Relaxed point defects in SiZn2AlPSe4 (I-4)

Each is one defect in a periodic cell, named by the atoms that it adds and removes. Nearby atoms may have rearranged, and its site needn't be the most stable one. Unless it was free, the lattice is the bulk crystal's, which may come from another functional.

Al in place of one Si atom (Al37P36Se144Si35Zn72, charge -1), relaxed in r2SCAN:
324
Lattice="16.2576 0 0 0 16.2576 0 8.1288 8.1288 27.6397" pbc="T T T"
Si -0.001 -0.001 0.001
Zn 2.708 2.71 0
Zn 8.128 2.71 0
Zn 13.548 2.71 0
Si -0.001 5.418 0.001
Si 5.418 5.418 0.001
Si 10.838 5.419 0
Zn 2.709 8.129 0
Zn 8.128 8.13 0
Zn 13.547 8.129 -0.001
Si -0.001 10.837 0.001
Si 5.419 10.837 0
Si 10.837 10.837 0
Zn 2.709 13.548 -0.001
Zn 8.128 13.547 0
Zn 13.547 13.548 0.001
Si 5.418 16.256 -0.001
Si 10.839 16.256 0.002
P 1.265 1.372 1.293
P 6.684 1.371 1.291
P 12.106 1.372 1.293
P 4.15 4.047 1.293
P 9.572 4.048 1.292
P 14.991 4.047 1.293
P 1.266 6.79 1.292
P 6.686 6.791 1.292
P 12.104 6.79 1.293
P 4.152 9.467 1.292
P 9.571 9.467 1.293
P 14.99 9.466 1.292
P 1.266 12.211 1.292
P 6.685 12.209 1.293
P 12.104 12.209 1.292
P 4.152 14.886 1.293
P 9.571 14.885 1.292
P 14.99 14.887 1.293
Si 5.419 2.71 2.596
Si 10.839 2.71 2.597
Si 16.257 2.71 2.599
Zn 2.709 5.419 2.558
Zn 8.13 5.42 2.557
Zn 13.549 5.419 2.558
Si 5.419 8.13 2.596
Si 10.839 8.13 2.596
Si 16.257 8.128 2.597
Zn 2.71 10.839 2.557
Zn 8.129 10.839 2.558
Zn 13.548 10.838 2.557
Si 5.419 13.548 2.596
Si 10.838 13.548 2.596
Si 16.257 13.55 2.597
Zn 2.709 16.258 2.558
Zn 8.128 16.257 2.557
Zn 13.549 16.259 2.56
Se 4.017 1.546 4
Se 9.436 1.546 3.999
Se 14.855 1.547 4.003
Se 1.404 3.873 4.001
Se 6.822 3.875 3.999
Se 12.242 3.874 4
Se 4.017 6.966 3.999
Se 9.435 6.968 3.999
Se 14.857 6.963 4.002
Se 1.403 9.293 3.999
Se 6.823 9.293 3.999
Se 12.243 9.292 4
Se 4.016 12.386 4
Se 9.436 12.385 4
Se 14.855 12.384 3.999
Se 1.402 14.714 4.001
Se 6.824 14.709 3.998
Se 12.242 14.71 3.999
Zn 5.424 5.424 5.321
Zn 10.844 5.427 5.319
Zn 16.264 5.421 5.33
Zn 5.424 10.844 5.319
Zn 10.841 10.84 5.319
Zn 16.259 10.841 5.32
Zn 5.425 16.26 5.319
Zn 10.841 16.259 5.32
Zn 16.265 16.267 5.33
Se 3.994 4.007 6.733
Se 9.405 4.011 6.727
Se 14.832 4.003 6.744
Se 6.853 6.842 6.739
Se 12.273 6.839 6.736
Se 17.696 6.834 6.742
Se 3.992 9.428 6.735
Se 9.41 9.422 6.737
Se 14.827 9.424 6.734
Se 6.854 12.257 6.738
Se 12.271 12.252 6.736
Se 17.692 12.253 6.734
Se 3.994 14.842 6.734
Se 9.411 14.838 6.738
Se 14.829 14.849 6.74
Se 6.861 17.67 6.729
Se 12.27 17.672 6.734
Se 17.693 17.679 6.747
Al 5.426 2.707 8.179
Al 10.835 2.712 8.179
Al 16.26 2.71 8.207
Al 2.711 5.41 8.197
Al 8.13 5.421 8.187
Al 13.545 5.416 8.191
Al 5.415 8.129 8.19
Al 10.842 8.129 8.188
Al 16.256 8.129 8.187
Al 2.709 10.838 8.189
Al 8.13 10.838 8.188
Al 13.551 10.838 8.189
Al 5.418 13.548 8.188
Al 10.844 13.548 8.19
Al 16.261 13.548 8.186
Al 2.718 16.259 8.191
Al 8.132 16.255 8.188
Al 13.552 16.266 8.197
Se 6.713 4.141 9.632
Se 12.114 4.143 9.623
Se 17.57 4.126 9.65
Se 4.131 6.696 9.64
Se 9.546 6.7 9.635
Se 14.965 6.699 9.633
Se 6.711 9.562 9.635
Se 12.133 9.56 9.636
Se 17.549 9.563 9.637
Se 4.126 12.116 9.636
Se 9.549 12.114 9.635
Se 14.968 12.114 9.636
Se 6.714 14.975 9.635
Se 12.13 14.98 9.64
Se 17.552 14.978 9.632
Se 4.148 17.533 9.624
Se 9.547 17.535 9.632
Se 14.951 17.549 9.649
Zn 8.125 8.127 11.052
Zn 13.547 8.121 11.058
Zn 18.961 8.123 11.06
Zn 8.127 13.541 11.054
Zn 13.548 13.545 11.061
Zn 18.961 13.548 11.058
Zn 18.979 18.928 11.086
Zn 8.126 18.962 11.054
Zn 13.543 19.005 11.082
Se 15.029 4.137 12.342
Se 17.491 17.535 12.34
Se 4.235 4.083 12.423
Se 9.645 4.074 12.408
Se 6.613 6.761 12.412
Se 12.014 6.766 12.407
Se 17.461 6.755 12.42
Se 4.23 9.497 12.409
Se 9.641 9.502 12.406
Se 15.065 9.497 12.406
Se 6.615 12.167 12.409
Se 12.026 12.172 12.413
Se 17.448 12.172 12.408
Se 4.24 14.904 12.406
Se 9.645 14.908 12.409
Se 15.056 14.914 12.416
Se 6.614 17.593 12.414
Se 12.029 17.593 12.421
Zn 8.133 5.413 13.817
Zn 13.566 5.403 13.77
Si 5.426 8.134 13.824
Si 10.833 8.131 13.815
Si 16.256 8.121 13.817
Zn 8.13 10.833 13.818
Zn 13.551 10.831 13.82
Zn 18.963 10.832 13.818
Si 5.423 13.542 13.814
Si 10.833 13.541 13.825
Si 16.258 13.55 13.817
Zn 8.132 16.253 13.821
Zn 18.953 16.273 13.772
Si 5.417 18.967 13.823
Si 10.845 18.964 13.822
Al 16.259 18.964 13.821
Zn 18.959 5.399 13.866
Zn 13.563 16.272 13.861
Se 9.466 6.94 15.23
Se 14.885 6.937 15.217
Se 20.318 6.955 15.232
Se 6.797 9.325 15.235
Se 12.202 9.319 15.23
Se 17.626 9.318 15.23
Se 9.46 12.349 15.234
Se 14.886 12.354 15.229
Se 20.311 12.352 15.227
Se 6.791 14.732 15.232
Se 12.199 14.722 15.231
Se 17.634 14.733 15.214
Se 9.468 17.773 15.231
Se 20.308 17.766 15.224
Se 6.792 20.159 15.232
Se 12.21 20.168 15.221
Se 14.825 17.731 15.297
Se 17.693 20.196 15.297
Zn 5.414 5.42 16.58
Zn 10.841 5.415 16.58
Zn 16.299 5.423 16.555
Zn 5.422 10.842 16.587
Zn 10.839 10.839 16.587
Zn 16.257 10.839 16.583
Zn 16.223 16.246 16.553
Zn 5.417 16.26 16.581
Zn 10.848 16.26 16.581
Se 6.85 6.835 18.005
Se 12.271 6.836 18.001
Se 17.691 6.853 18.016
Se 9.406 9.418 18.004
Se 14.826 9.42 18.006
Se 20.248 9.421 18.004
Se 6.854 12.258 18.006
Se 12.269 12.255 18.006
Se 17.689 12.255 18.008
Se 9.409 14.842 18.003
Se 14.824 14.82 18.013
Se 20.243 14.836 18
Se 6.853 17.675 18.004
Se 12.27 17.674 18.008
Se 17.675 17.657 17.99
Se 9.404 20.256 18.003
Se 14.839 20.273 17.989
Se 20.247 20.26 18.007
Al 10.837 8.122 19.449
Al 8.129 10.835 19.449
Al 10.836 13.548 19.45
Al 21.675 13.552 19.448
Al 13.552 16.249 19.447
Al 8.129 16.256 19.449
Al 18.957 16.256 19.441
Al 16.257 18.965 19.431
Al 8.128 21.673 19.449
Al 13.558 21.672 19.441
Al 18.963 21.679 19.447
Al 16.259 8.132 19.458
Al 21.676 8.126 19.45
Al 13.546 10.834 19.451
Al 18.969 10.837 19.45
Al 16.253 13.543 19.459
Al 10.838 18.964 19.451
Al 21.675 18.968 19.451
Se 9.541 6.696 20.903
Se 14.961 6.698 20.905
Se 20.384 6.696 20.902
Se 6.711 9.56 20.902
Se 12.125 9.557 20.901
Se 17.556 9.564 20.91
Se 9.545 12.113 20.901
Se 14.958 12.108 20.909
Se 20.388 12.115 20.9
Se 6.715 14.976 20.903
Se 12.129 14.976 20.902
Se 17.552 14.974 20.905
Se 9.543 17.533 20.903
Se 14.967 17.533 20.893
Se 20.379 17.53 20.897
Se 6.714 20.397 20.904
Se 12.135 20.4 20.897
Se 17.546 20.396 20.894
Zn 8.12 8.121 22.317
Zn 13.539 8.121 22.316
Zn 18.963 8.12 22.317
Zn 8.123 13.539 22.317
Zn 13.538 13.541 22.317
Zn 18.962 13.539 22.316
Zn 8.122 18.959 22.317
Zn 13.546 18.958 22.305
Zn 18.958 18.961 22.306
Se 9.669 9.523 23.64
Se 15.088 9.522 23.641
Se 20.51 9.524 23.641
Se 11.998 12.142 23.645
Se 17.421 12.142 23.645
Se 22.838 12.142 23.644
Se 9.67 14.943 23.64
Se 15.089 14.942 23.64
Se 20.509 14.942 23.641
Se 12.003 17.564 23.642
Se 17.419 17.563 23.64
Se 22.839 17.562 23.644
Se 9.67 20.361 23.64
Se 15.09 20.361 23.637
Se 20.506 20.36 23.639
Se 11.999 22.98 23.645
Se 17.419 22.981 23.644
Se 22.838 22.98 23.644
Si 10.836 8.126 25.046
Si 16.256 8.126 25.047
Si 21.675 8.126 25.047
Si 10.836 13.546 25.047
Si 16.256 13.546 25.046
Si 21.675 13.546 25.046
Si 10.838 18.965 25.045
Si 16.256 18.965 25.044
Si 21.674 18.965 25.046
Zn 8.129 10.833 25.08
Zn 13.548 10.834 25.081
Zn 18.968 10.832 25.081
Zn 8.129 16.253 25.081
Zn 13.548 16.253 25.08
Zn 18.966 16.254 25.079
Zn 8.129 21.671 25.081
Zn 13.55 21.669 25.079
Zn 18.967 21.671 25.08
P 12.175 9.394 26.349
P 17.596 9.393 26.349
P 23.015 9.394 26.348
P 9.497 12.278 26.348
P 14.917 12.279 26.348
P 20.336 12.278 26.348
P 12.176 14.814 26.349
P 17.595 14.815 26.348
P 23.015 14.813 26.349
P 9.498 17.698 26.348
P 14.917 17.698 26.347
P 20.335 17.697 26.347
P 12.177 20.233 26.348
P 17.595 20.232 26.348
P 23.013 20.233 26.349
P 9.497 23.117 26.348
P 14.917 23.115 26.348
P 20.336 23.116 26.348
